Relaxed structures from a DFT study of an adlayer of Al(CH3) on Ru(10-11)

They can include metastable forms and reference structures, such as a clean host or a free molecule. Learned potentials proposed many of the starting structures, and made any amorphous part.

A slab (Al9C9H27Ru56), relaxed in rev-vdW-DF2 with the first 28 atoms held:
101
Lattice="9.7555 0 0 -4.8777 9.4871 0 0 0 25" pbc="T T F"
Ru 3.493 0 6
Ru 8.371 1.355 6
Ru 3.493 2.711 6
Ru -1.385 4.066 6
Ru 3.493 5.421 6
Ru -1.385 6.777 6
Ru 3.493 8.132 6
Ru 0.866 0 6.343
Ru 5.743 1.355 6.343
Ru 0.866 2.711 6.343
Ru 5.744 4.066 6.343
Ru 0.866 5.421 6.343
Ru 5.744 6.777 6.343
Ru 0.866 8.132 6.343
Ru 7.241 0 8.058
Ru 2.363 1.355 8.058
Ru 7.241 2.711 8.058
Ru 2.363 4.066 8.058
Ru -2.515 5.421 8.058
Ru 2.363 6.777 8.058
Ru -2.515 8.132 8.058
Ru 4.614 0 8.401
Ru -0.264 1.355 8.401
Ru 4.614 2.711 8.401
Ru -0.264 4.066 8.401
Ru 4.614 5.421 8.401
Ru -0.264 6.777 8.401
Ru 4.614 8.132 8.401
Ru 6.108 1.36 10.141
Ru 1.207 2.725 10.088
Ru 6.099 4.05 10.112
Ru 1.223 5.442 10.113
Ru 6.084 6.769 10.076
Ru -3.665 9.485 10.085
Ru 1.219 8.131 10.18
Ru 8.317 0 10.491
Ru 3.516 1.361 10.488
Ru 8.345 2.725 10.486
Ru 3.489 4.045 10.474
Ru -1.383 5.45 10.5
Ru 3.465 6.772 10.481
Ru -1.375 8.116 10.509
Ru 0.121 1.356 12.114
Ru 0.162 4.096 12.139
Ru 5.029 5.386 12.111
Ru 5.024 8.137 12.116
Ru 4.995 0.009 12.198
Ru 4.993 2.717 12.242
Ru 0.112 6.779 12.32
Ru 2.305 0.064 12.368
Ru 2.302 2.658 12.391
Ru -2.597 6.802 12.442
Ru 7.282 4.079 12.494
Ru 2.412 5.401 12.503
Ru 7.269 1.38 12.612
Ru 2.417 8.099 12.623
Al -1.194 8.302 14.034
Al -0.631 2.753 14.076
Al 3.654 3.89 14.107
Al 4.284 6.691 14.08
Al 4.108 9.471 14.111
Al -1.258 5.487 14.158
Al 6.17 0.032 14.438
Al 6.312 2.928 14.477
Al 1.474 6.531 14.507
H 2.389 0.582 15.338
H -3.111 8.433 15.64
C -2.199 9.033 15.578
C 0.025 2.97 15.932
C 3.382 3.324 15.988
H 0.541 3.935 15.999
H 5.373 5.374 15.966
C 4.845 6.335 15.951
H 0.759 2.175 16.119
H 3.66 2.268 16.103
C -1.498 5.895 16.099
C 4.17 9.458 16.111
H 2.315 3.4 16.201
H -2.576 5.901 16.284
H 5.546 7.108 16.286
H -1.13 6.881 16.402
C 0.818 9.454 16.372
H 0.317 0.034 16.497
H 8.498 0.825 16.519
C 6.473 2.994 16.463
C 1.625 6.346 16.485
H 3.714 8.547 16.516
H 4.984 0.764 16.615
H -1.705 9.026 16.557
H -0.725 2.938 16.727
H 3.921 3.92 16.731
H 2.118 5.399 16.733
H 4.04 6.277 16.688
H 0.363 8.503 16.666
H 7.201 2.242 16.784
H 6.839 3.971 16.797
H -1.036 5.147 16.752
H 2.245 7.162 16.875
H 6.595 0.105 16.984
H 5.541 2.781 16.988
H 0.673 6.377 17.019

A slab (Al9C9H27Ru56), relaxed in rev-vdW-DF2 with the first 28 atoms held:
101
Lattice="9.7555 0 0 -4.8777 9.4871 0 0 0 25" pbc="T T F"
Ru 3.493 0 6
Ru 8.371 1.355 6
Ru 3.493 2.711 6
Ru -1.385 4.066 6
Ru 3.493 5.421 6
Ru -1.385 6.777 6
Ru 3.493 8.132 6
Ru 0.866 0 6.343
Ru 5.743 1.355 6.343
Ru 0.866 2.711 6.343
Ru 5.744 4.066 6.343
Ru 0.866 5.421 6.343
Ru 5.744 6.777 6.343
Ru 0.866 8.132 6.343
Ru 7.241 0 8.058
Ru 2.363 1.355 8.058
Ru 7.241 2.711 8.058
Ru 2.363 4.066 8.058
Ru -2.515 5.421 8.058
Ru 2.363 6.777 8.058
Ru -2.515 8.132 8.058
Ru 4.614 0 8.401
Ru -0.264 1.355 8.401
Ru 4.614 2.711 8.401
Ru -0.264 4.066 8.401
Ru 4.614 5.421 8.401
Ru -0.264 6.777 8.401
Ru 4.614 8.132 8.401
Ru 1.205 0.004 10.082
Ru 6.099 1.35 10.149
Ru 1.209 2.727 10.089
Ru 6.091 4.061 10.103
Ru 1.228 5.426 10.122
Ru 6.086 6.773 10.096
Ru 1.221 8.136 10.178
Ru 8.335 0.01 10.497
Ru 3.505 1.329 10.492
Ru -1.395 2.726 10.463
Ru 3.485 4.051 10.497
Ru -1.364 5.432 10.472
Ru 3.451 6.776 10.487
Ru -1.381 8.154 10.515
Ru 0.145 1.387 12.113
Ru 5.025 8.115 12.119
Ru 5 2.702 12.194
Ru 0.126 4.061 12.213
Ru 4.981 5.408 12.165
Ru 0.102 6.776 12.187
Ru 5.001 0.008 12.317
Ru 2.285 0.003 12.445
Ru 2.361 2.693 12.425
Ru 7.257 4.115 12.404
Ru -2.574 6.727 12.38
Ru 7.303 1.384 12.537
Ru 2.36 5.402 12.537
Ru 2.421 8.147 12.621
Al -1.197 8.032 14.03
Al 9.168 0.034 14.082
Al 3.719 1.452 14.119
Al -1.123 2.915 14.133
Al 4.051 6.666 14.12
Al 5.587 4.006 14.259
Al 1.257 6.713 14.42
Al 6.375 0.201 14.519
Al 1.718 3.87 14.464
H -3.204 7.297 15.347
C -2.137 7.239 15.589
H -1.87 6.177 15.662
C 0.146 0.259 15.904
H 0.714 1.195 15.862
C 3.563 1.061 16.073
C -1.06 3.292 16.08
C 4.117 6.712 16.116
H -4.024 8.938 16.12
C 5.595 3.95 16.23
H -0.938 4.373 16.237
H 2.497 1.009 16.312
H 3.984 0.092 16.357
C 1.932 3.756 16.432
C 0.772 6.819 16.354
C 6.65 0.353 16.488
H 7.733 3.02 16.516
H 3.514 5.899 16.534
H 5.131 6.615 16.522
H 3.704 7.655 16.49
H 5.834 2.937 16.579
H 6.36 4.642 16.608
H 0.064 6.026 16.618
H -1.974 7.72 16.564
H 0.302 7.77 16.626
H 9.188 0.331 16.73
H 7.269 1.232 16.698
H 4.023 1.828 16.707
H -0.291 2.772 16.651
H 2.982 3.928 16.684
H 4.646 4.24 16.681
H 1.679 2.762 16.815
H 2.322 8.962 16.848
H 1.327 4.487 16.973
H 1.671 6.707 16.971
H 5.736 0.434 17.082

A slab (Al9C9H27Ru56), relaxed in rev-vdW-DF2 with the first 28 atoms held:
101
Lattice="9.7555 0 0 -4.8777 9.4871 0 0 0 25" pbc="T T F"
Ru 3.493 0 6
Ru 8.371 1.355 6
Ru 3.493 2.711 6
Ru -1.385 4.066 6
Ru 3.493 5.421 6
Ru -1.385 6.777 6
Ru 3.493 8.132 6
Ru 0.866 0 6.343
Ru 5.743 1.355 6.343
Ru 0.866 2.711 6.343
Ru 5.744 4.066 6.343
Ru 0.866 5.421 6.343
Ru 5.744 6.777 6.343
Ru 0.866 8.132 6.343
Ru 7.241 0 8.058
Ru 2.363 1.355 8.058
Ru 7.241 2.711 8.058
Ru 2.363 4.066 8.058
Ru -2.515 5.421 8.058
Ru 2.363 6.777 8.058
Ru -2.515 8.132 8.058
Ru 4.614 0 8.401
Ru -0.264 1.355 8.401
Ru 4.614 2.711 8.401
Ru -0.264 4.066 8.401
Ru 4.614 5.421 8.401
Ru -0.264 6.777 8.401
Ru 4.614 8.132 8.401
Ru 6.108 1.36 10.141
Ru 1.207 2.725 10.087
Ru 6.099 4.05 10.112
Ru 1.223 5.442 10.113
Ru 6.084 6.769 10.076
Ru -3.665 9.485 10.085
Ru 1.219 8.131 10.18
Ru 8.317 0 10.491
Ru 3.515 1.361 10.488
Ru 8.345 2.725 10.486
Ru 3.489 4.045 10.474
Ru -1.383 5.45 10.499
Ru 3.465 6.772 10.482
Ru -1.375 8.116 10.509
Ru 0.121 1.356 12.113
Ru 0.162 4.096 12.138
Ru 5.029 5.387 12.111
Ru 5.025 8.138 12.116
Ru 4.995 0.009 12.197
Ru 4.992 2.718 12.242
Ru 0.112 6.779 12.32
Ru 2.305 0.064 12.368
Ru 2.303 2.658 12.392
Ru -2.597 6.802 12.442
Ru 7.282 4.079 12.494
Ru 2.412 5.401 12.504
Ru 7.269 1.38 12.612
Ru 2.417 8.1 12.622
Al -1.194 8.301 14.035
Al -0.631 2.753 14.074
Al 3.654 3.89 14.11
Al 4.283 6.693 14.08
Al 4.106 9.473 14.111
Al -1.257 5.486 14.157
Al 6.168 0.034 14.438
Al 6.313 2.928 14.478
Al 1.475 6.533 14.508
H 2.427 0.591 15.365
H -3.129 8.455 15.615
C -2.197 9.027 15.584
C 0.045 2.972 15.922
C 3.397 3.338 15.997
H 0.558 3.939 15.98
H 5.371 5.388 15.971
C 4.847 6.351 15.951
H 0.785 2.18 16.098
H 3.659 2.278 16.112
C -1.496 5.888 16.099
C 4.166 9.467 16.111
H 2.334 3.431 16.227
H -2.575 5.903 16.281
H 5.554 7.123 16.279
H -1.12 6.869 16.407
C 0.81 9.459 16.37
H 0.311 0.046 16.5
H 8.492 0.836 16.514
C 6.476 2.994 16.462
C 1.628 6.349 16.485
H 3.709 8.558 16.519
H 4.958 0.755 16.603
H -1.72 8.978 16.57
H -0.692 2.938 16.73
H 3.957 3.926 16.731
H -1.043 5.132 16.75
H 2.136 5.41 16.733
H 4.045 6.301 16.691
H 0.373 8.501 16.668
H 7.241 2.276 16.778
H 6.796 3.985 16.803
H 2.237 7.174 16.876
H 6.581 0.134 16.984
H 5.557 2.732 16.988
H 0.676 6.365 17.02

A slab (Al9C9H27Ru56), relaxed in rev-vdW-DF2 with the first 28 atoms held:
101
Lattice="9.7555 0 0 -4.8777 9.4871 0 0 0 25" pbc="T T F"
Ru 3.493 0 6
Ru 8.371 1.355 6
Ru 3.493 2.711 6
Ru -1.385 4.066 6
Ru 3.493 5.421 6
Ru -1.385 6.777 6
Ru 3.493 8.132 6
Ru 0.866 0 6.343
Ru 5.743 1.355 6.343
Ru 0.866 2.711 6.343
Ru 5.744 4.066 6.343
Ru 0.866 5.421 6.343
Ru 5.744 6.777 6.343
Ru 0.866 8.132 6.343
Ru 7.241 0 8.058
Ru 2.363 1.355 8.058
Ru 7.241 2.711 8.058
Ru 2.363 4.066 8.058
Ru -2.515 5.421 8.058
Ru 2.363 6.777 8.058
Ru -2.515 8.132 8.058
Ru 4.614 0 8.401
Ru -0.264 1.355 8.401
Ru 4.614 2.711 8.401
Ru -0.264 4.066 8.401
Ru 4.614 5.421 8.401
Ru -0.264 6.777 8.401
Ru 4.614 8.132 8.401
Ru 6.108 1.36 10.141
Ru 1.208 2.725 10.087
Ru 6.099 4.05 10.112
Ru 1.224 5.442 10.113
Ru 6.085 6.769 10.076
Ru -3.664 9.485 10.083
Ru 1.219 8.13 10.18
Ru 8.317 0 10.49
Ru 3.516 1.361 10.488
Ru 8.345 2.725 10.486
Ru 3.49 4.045 10.475
Ru -1.382 5.451 10.499
Ru 3.465 6.771 10.482
Ru -1.374 8.116 10.509
Ru 0.122 1.355 12.111
Ru 0.163 4.096 12.136
Ru 5.03 5.387 12.111
Ru 5.026 8.138 12.114
Ru 4.995 0.009 12.198
Ru 4.994 2.718 12.243
Ru 0.114 6.779 12.321
Ru 2.305 0.064 12.368
Ru 2.304 2.658 12.393
Ru -2.596 6.802 12.443
Ru 7.284 4.079 12.494
Ru 2.413 5.4 12.505
Ru 7.271 1.38 12.611
Ru 2.419 8.101 12.623
Al -1.194 8.301 14.037
Al -0.628 2.752 14.072
Al 3.656 3.89 14.113
Al 4.286 6.695 14.079
Al 4.109 9.473 14.11
Al -1.253 5.484 14.158
Al 6.17 0.035 14.438
Al 6.316 2.928 14.479
Al 1.479 6.535 14.51
H 2.511 0.596 15.432
H -3.134 8.491 15.599
C -2.173 9.012 15.606
C 0.093 2.966 15.902
H 0.602 3.937 15.946
C 4.867 6.367 15.946
H 0.845 2.179 16.047
C 3.434 3.353 16.011
H 5.391 5.404 15.961
H 3.679 2.288 16.123
C -1.478 5.866 16.105
C 4.172 9.476 16.11
H 2.38 3.466 16.272
H -2.554 5.896 16.294
H 5.578 7.139 16.26
H -1.084 6.837 16.419
C 0.816 9.464 16.37
H 0.318 0.061 16.498
H 8.496 0.845 16.508
C 6.495 2.993 16.462
C 1.649 6.353 16.486
H 3.719 8.568 16.522
H 4.939 0.738 16.596
H -1.715 8.892 16.595
H -0.615 2.924 16.735
H 4.026 3.931 16.727
H -1.032 5.096 16.744
H 2.172 5.421 16.73
H 4.074 6.32 16.696
H 0.408 8.496 16.676
H 7.315 2.334 16.766
H 6.741 4.002 16.81
H 2.25 7.186 16.872
H 6.582 0.173 16.983
H 5.602 2.658 16.992
H 0.701 6.354 17.029

A slab (Al10C10H30Ru56), relaxed in rev-vdW-DF2 with the first 28 atoms held:
106
Lattice="9.7555 0 0 -4.8777 9.4871 0 0 0 25" pbc="T T F"
Ru 3.493 0 6
Ru 8.371 1.355 6
Ru 3.493 2.711 6
Ru -1.385 4.066 6
Ru 3.493 5.421 6
Ru -1.385 6.777 6
Ru 3.493 8.132 6
Ru 0.866 0 6.343
Ru 5.743 1.355 6.343
Ru 0.866 2.711 6.343
Ru 5.744 4.066 6.343
Ru 0.866 5.421 6.343
Ru 5.744 6.777 6.343
Ru 0.866 8.132 6.343
Ru 7.241 0 8.058
Ru 2.363 1.355 8.058
Ru 7.241 2.711 8.058
Ru 2.363 4.066 8.058
Ru -2.515 5.421 8.058
Ru 2.363 6.777 8.058
Ru -2.515 8.132 8.058
Ru 4.614 0 8.401
Ru -0.264 1.355 8.401
Ru 4.614 2.711 8.401
Ru -0.264 4.066 8.401
Ru 4.614 5.421 8.401
Ru -0.264 6.777 8.401
Ru 4.614 8.132 8.401
Ru 6.088 1.356 10.056
Ru 6.089 4.075 10.065
Ru 1.217 5.408 10.103
Ru 6.093 6.796 10.097
Ru 1.209 8.126 10.067
Ru 1.214 0 10.184
Ru 1.213 2.71 10.184
Ru 8.387 0.012 10.542
Ru 3.432 1.354 10.466
Ru -1.371 2.702 10.539
Ru 3.457 4.08 10.46
Ru -1.387 5.386 10.489
Ru 3.487 6.817 10.485
Ru -1.417 8.115 10.462
Ru 5.033 2.712 12.045
Ru 5.037 0.006 12.056
Ru 5.037 5.446 12.089
Ru 0.154 6.751 12.11
Ru 0.138 1.354 12.312
Ru 0.13 4.08 12.298
Ru 4.995 8.118 12.308
Ru 2.286 8.123 12.448
Ru 7.176 1.366 12.457
Ru 7.177 4.068 12.455
Ru 2.406 5.42 12.478
Ru -2.484 6.779 12.471
Ru 2.44 2.724 12.623
Ru -2.437 9.467 12.619
Al 4.267 4.07 14.012
Al -0.606 8.131 14.028
Al 4.296 1.364 14.068
Al -1.148 2.72 14.124
Al -1.194 5.451 14.13
Al 3.665 6.748 14.144
Al 3.672 9.481 14.111
Al 1.489 1.342 14.533
Al 1.471 4.286 14.496
Al -3.425 7.906 14.497
H 6.259 3.67 15.369
H 5.797 5.363 15.499
C 5.417 4.34 15.581
C 0.186 8.084 15.825
H 0.929 8.877 15.833
H 0.702 7.121 15.912
C 4.628 1.572 16.022
C 3.147 9.447 16.025
C -1.221 2.754 16.119
C -1.343 5.66 16.1
C 3.513 6.567 16.116
H 7.318 0.775 16.18
H 5.696 1.759 16.182
H -1.581 6.694 16.302
H 2.465 6.769 16.347
H 2.628 8.53 16.259
H 4.079 2.42 16.44
C 1.679 1.217 16.51
H 7.491 2.678 16.451
H -0.828 3.667 16.535
C 1.616 4.331 16.485
H -2.169 5.051 16.473
H 3.74 5.566 16.466
C -3.468 7.776 16.491
H 4.354 0.692 16.602
H -0.671 1.932 16.563
H 5.077 4.168 16.608
H 8.838 0.069 16.748
H 2.425 0.453 16.724
H -0.444 5.437 16.675
H 4.109 7.262 16.696
H -0.456 8.209 16.703
H 2.629 4.024 16.779
H 6.096 6.753 16.824
H 2.06 2.148 16.923
H 1.456 5.332 16.893
H -2.516 8.097 16.928
H -4.239 8.427 16.906
H 0.91 3.653 16.966
H 0.77 0.955 17.057

A slab (Al10C10H30Ru56), relaxed in rev-vdW-DF2 with the first 28 atoms held:
106
Lattice="9.7555 0 0 -4.8777 9.4871 0 0 0 25" pbc="T T F"
Ru 3.493 0 6
Ru 8.371 1.355 6
Ru 3.493 2.711 6
Ru -1.385 4.066 6
Ru 3.493 5.421 6
Ru -1.385 6.777 6
Ru 3.493 8.132 6
Ru 0.866 0 6.343
Ru 5.743 1.355 6.343
Ru 0.866 2.711 6.343
Ru 5.744 4.066 6.343
Ru 0.866 5.421 6.343
Ru 5.744 6.777 6.343
Ru 0.866 8.132 6.343
Ru 7.241 0 8.058
Ru 2.363 1.355 8.058
Ru 7.241 2.711 8.058
Ru 2.363 4.066 8.058
Ru -2.515 5.421 8.058
Ru 2.363 6.777 8.058
Ru -2.515 8.132 8.058
Ru 4.614 0 8.401
Ru -0.264 1.355 8.401
Ru 4.614 2.711 8.401
Ru -0.264 4.066 8.401
Ru 4.614 5.421 8.401
Ru -0.264 6.777 8.401
Ru 4.614 8.132 8.401
Ru 1.198 0 10.087
Ru 1.214 2.711 10.081
Ru 6.082 4.07 10.1
Ru 1.204 5.421 10.098
Ru 6.092 6.778 10.082
Ru 6.097 1.353 10.178
Ru 1.219 8.138 10.176
Ru 8.337 0.001 10.467
Ru 3.507 1.333 10.536
Ru -1.402 2.731 10.478
Ru 3.5 4.042 10.465
Ru -1.375 5.448 10.466
Ru 3.474 6.759 10.48
Ru -1.37 8.156 10.533
Ru 0.126 1.363 12.125
Ru 5.003 8.123 12.126
Ru 0.102 4.058 12.163
Ru 4.982 5.431 12.162
Ru 4.997 0.003 12.312
Ru 5 2.725 12.274
Ru 0.124 6.767 12.275
Ru 2.351 2.732 12.432
Ru 7.228 4.065 12.411
Ru 2.349 5.424 12.411
Ru -2.524 6.758 12.435
Ru 2.292 0 12.471
Ru 7.298 1.379 12.562
Ru 2.416 8.114 12.561
Al 3.698 1.414 14.12
Al 3.767 4.214 14.058
Al -1.109 5.276 14.061
Al -1.177 8.076 14.128
Al 4.196 9.484 14.066
Al 0.681 2.724 14.269
Al 5.57 6.757 14.271
Al 6.333 0.007 14.51
Al 6.471 2.896 14.459
Al 1.602 6.598 14.46
C 3.593 4.441 15.994
C -1.278 5.034 15.997
C 4.673 9.428 15.979
C 3.457 1.413 16.086
C -1.288 8.068 16.111
H -3.995 9.324 16.086
C 0.595 2.81 16.248
H -1.383 3.98 16.203
H 3.566 5.496 16.224
C 5.542 6.625 16.247
H 2.539 0.857 16.28
H 2.624 4.027 16.269
H -2.205 5.513 16.305
C 6.379 2.978 16.449
H -2.208 8.575 16.403
C 6.622 0.048 16.487
H 9.246 0.833 16.518
H 3.328 2.408 16.49
H 5.746 5.597 16.546
C 1.543 6.502 16.451
H -1.323 7.067 16.519
H 4.199 8.59 16.484
H 4.25 0.928 16.647
H -0.405 2.595 16.631
H 0.844 3.814 16.597
H 4.356 3.987 16.62
H -0.468 5.41 16.616
H -0.467 8.592 16.592
H 7.339 0.835 16.703
H 1.279 2.103 16.716
H 4.579 6.884 16.69
H -3.465 7.274 16.704
H 5.561 2.37 16.84
H 6.252 4.003 16.8
H 1.416 5.475 16.798
H 2.202 8.608 16.819
H 7.306 2.614 16.906
H 2.49 6.851 16.879
H 0.744 7.113 16.872
H 5.751 0.228 17.122

A slab (Al10C10H30Ru56), relaxed in rev-vdW-DF2 with the first 28 atoms held:
106
Lattice="9.7555 0 0 -4.8777 9.4871 0 0 0 25" pbc="T T F"
Ru 3.493 0 6
Ru 8.371 1.355 6
Ru 3.493 2.711 6
Ru -1.385 4.066 6
Ru 3.493 5.421 6
Ru -1.385 6.777 6
Ru 3.493 8.132 6
Ru 0.866 0 6.343
Ru 5.743 1.355 6.343
Ru 0.866 2.711 6.343
Ru 5.744 4.066 6.343
Ru 0.866 5.421 6.343
Ru 5.744 6.777 6.343
Ru 0.866 8.132 6.343
Ru 7.241 0 8.058
Ru 2.363 1.355 8.058
Ru 7.241 2.711 8.058
Ru 2.363 4.066 8.058
Ru -2.515 5.421 8.058
Ru 2.363 6.777 8.058
Ru -2.515 8.132 8.058
Ru 4.614 0 8.401
Ru -0.264 1.355 8.401
Ru 4.614 2.711 8.401
Ru -0.264 4.066 8.401
Ru 4.614 5.421 8.401
Ru -0.264 6.777 8.401
Ru 4.614 8.132 8.401
Ru 1.207 2.728 10.093
Ru 6.106 4.062 10.098
Ru 1.213 5.433 10.107
Ru 6.087 6.774 10.069
Ru -3.666 9.485 10.085
Ru 6.104 1.356 10.161
Ru 1.22 8.119 10.168
Ru 3.498 1.345 10.516
Ru 8.346 2.734 10.473
Ru 3.479 4.035 10.477
Ru -1.383 5.458 10.496
Ru 3.462 6.765 10.461
Ru -1.38 8.131 10.535
Ru 3.44 9.482 10.474
Ru 0.11 1.356 12.069
Ru 5.033 5.402 12.098
Ru 5.027 8.145 12.083
Ru 5.033 2.761 12.218
Ru 0.143 4.083 12.152
Ru 0.178 9.448 12.234
Ru 0.111 6.753 12.31
Ru 2.333 0.021 12.475
Ru 2.321 2.69 12.457
Ru 7.281 4.083 12.489
Ru 2.404 5.414 12.461
Ru -2.59 6.794 12.465
Ru 7.295 1.372 12.616
Ru 2.432 8.084 12.624
Al 4.056 1.366 13.89
Al 4.286 6.76 14.033
Al -0.734 2.729 14.066
Al 3.683 4.106 14.113
Al -1.136 8.129 14.117
Al 4.146 9.471 14.056
Al -1.287 5.429 14.183
H 1.536 2.265 14.411
H 1.515 0.463 14.502
C 2.167 1.356 14.505
Al 6.319 2.955 14.49
Al 1.46 6.473 14.481
Al 1.481 9.445 14.541
H 2.559 1.41 15.535
H 5.576 5.467 15.787
C 5.047 6.422 15.82
H 5.81 7.198 15.932
C -0.133 2.938 15.97
C 3.279 3.718 16.035
C 4.495 9.363 16.03
H 2.188 3.698 16.091
H 0.289 3.938 16.093
C -1.424 8.563 16.065
C -1.562 5.547 16.155
H 0.632 2.21 16.252
H -2.486 8.373 16.279
H -4.192 9.282 16.269
H 3.653 0.114 16.357
H 3.635 2.765 16.439
H -2.287 6.323 16.395
C 6.407 0.028 16.538
C 6.12 3.027 16.484
H -1.995 4.601 16.478
C 1.548 6.337 16.466
H 3.998 8.494 16.468
H 8.996 0.755 16.551
H -0.938 2.849 16.705
H 3.639 4.497 16.713
H 4.411 6.441 16.711
H -0.838 7.936 16.741
H 7.087 0.83 16.829
H 5.405 2.284 16.846
H 5.782 4.004 16.84
H 1.385 5.317 16.828
H -0.671 5.715 16.759
H 2.545 6.643 16.804
H 1.944 8.589 16.937
H 5.449 0.208 17.029
H 7.072 2.803 16.975
H 0.818 6.988 16.954

A slab (Al10C10H30Ru56), relaxed in rev-vdW-DF2 with the first 28 atoms held:
106
Lattice="9.7555 0 0 -4.8777 9.4871 0 0 0 25" pbc="T T F"
Ru 3.493 0 6
Ru 8.371 1.355 6
Ru 3.493 2.711 6
Ru -1.385 4.066 6
Ru 3.493 5.421 6
Ru -1.385 6.777 6
Ru 3.493 8.132 6
Ru 0.866 0 6.343
Ru 5.743 1.355 6.343
Ru 0.866 2.711 6.343
Ru 5.744 4.066 6.343
Ru 0.866 5.421 6.343
Ru 5.744 6.777 6.343
Ru 0.866 8.132 6.343
Ru 7.241 0 8.058
Ru 2.363 1.355 8.058
Ru 7.241 2.711 8.058
Ru 2.363 4.066 8.058
Ru -2.515 5.421 8.058
Ru 2.363 6.777 8.058
Ru -2.515 8.132 8.058
Ru 4.614 0 8.401
Ru -0.264 1.355 8.401
Ru 4.614 2.711 8.401
Ru -0.264 4.066 8.401
Ru 4.614 5.421 8.401
Ru -0.264 6.777 8.401
Ru 4.614 8.132 8.401
Ru 6.084 1.345 10.069
Ru 6.088 4.069 10.07
Ru 1.209 5.42 10.124
Ru 6.087 6.79 10.075
Ru 1.217 8.129 10.082
Ru 1.218 0.006 10.177
Ru 1.215 2.711 10.182
Ru 8.393 0.024 10.526
Ru 3.446 1.355 10.468
Ru -1.375 2.7 10.55
Ru 3.452 4.08 10.467
Ru -1.378 5.386 10.485
Ru 3.489 6.803 10.47
Ru -1.396 8.115 10.473
Ru 5.032 2.7 12.059
Ru 5.02 5.439 12.094
Ru 0.135 9.474 12.113
Ru 0.116 6.781 12.162
Ru 0.128 1.362 12.316
Ru 0.122 4.082 12.297
Ru 5 8.121 12.283
Ru 7.17 4.089 12.445
Ru -2.531 6.777 12.402
Ru 2.36 8.126 12.437
Ru 7.174 1.37 12.466
Ru 2.401 5.415 12.476
Ru 2.44 2.719 12.621
Ru -2.461 9.457 12.566
Al 4.262 4.035 14.025
Al 4.219 1.254 14.07
Al -1.188 2.768 14.137
Al -1.125 5.604 14.059
Al 3.696 6.757 14.135
Al 3.701 9.478 14.12
Al 0.704 8.099 14.263
Al 1.467 1.351 14.526
Al 1.453 4.28 14.49
Al -3.278 7.942 14.463
H 6.219 3.613 15.442
H 5.775 5.321 15.5
C 5.388 4.303 15.61
C 4.676 1.417 15.993
C -1.298 5.831 16.001
H 5.765 1.329 16.095
C 8.257 2.823 16.109
C 3.563 6.447 16.089
C 3.578 9.476 16.101
H -1.309 6.889 16.221
C 0.622 8.066 16.239
H 7.321 2.302 16.328
H -2.27 5.428 16.29
H 3.491 5.387 16.297
H 7.538 0.513 16.37
H 4.385 2.385 16.402
C 1.726 1.424 16.504
H -1.608 3.828 16.492
C 1.462 4.36 16.482
H 2.647 6.912 16.45
C -3.361 7.853 16.457
H 3.52 8.48 16.519
H 9.278 0.504 16.588
H 4.213 0.654 16.616
H 5.022 4.178 16.636
H -0.531 5.378 16.623
H 0.809 7.054 16.603
H -0.359 8.358 16.621
H 2.462 2.195 16.714
H -0.715 2.334 16.684
H 4.396 6.823 16.679
H 1.357 8.737 16.685
H 1.355 5.388 16.832
H -3.499 6.827 16.806
H 2.145 0.49 16.868
H 0.661 3.757 16.915
H 2.412 3.994 16.887
H -2.417 8.205 16.891
H -4.162 8.472 16.861
H 0.845 1.649 17.11
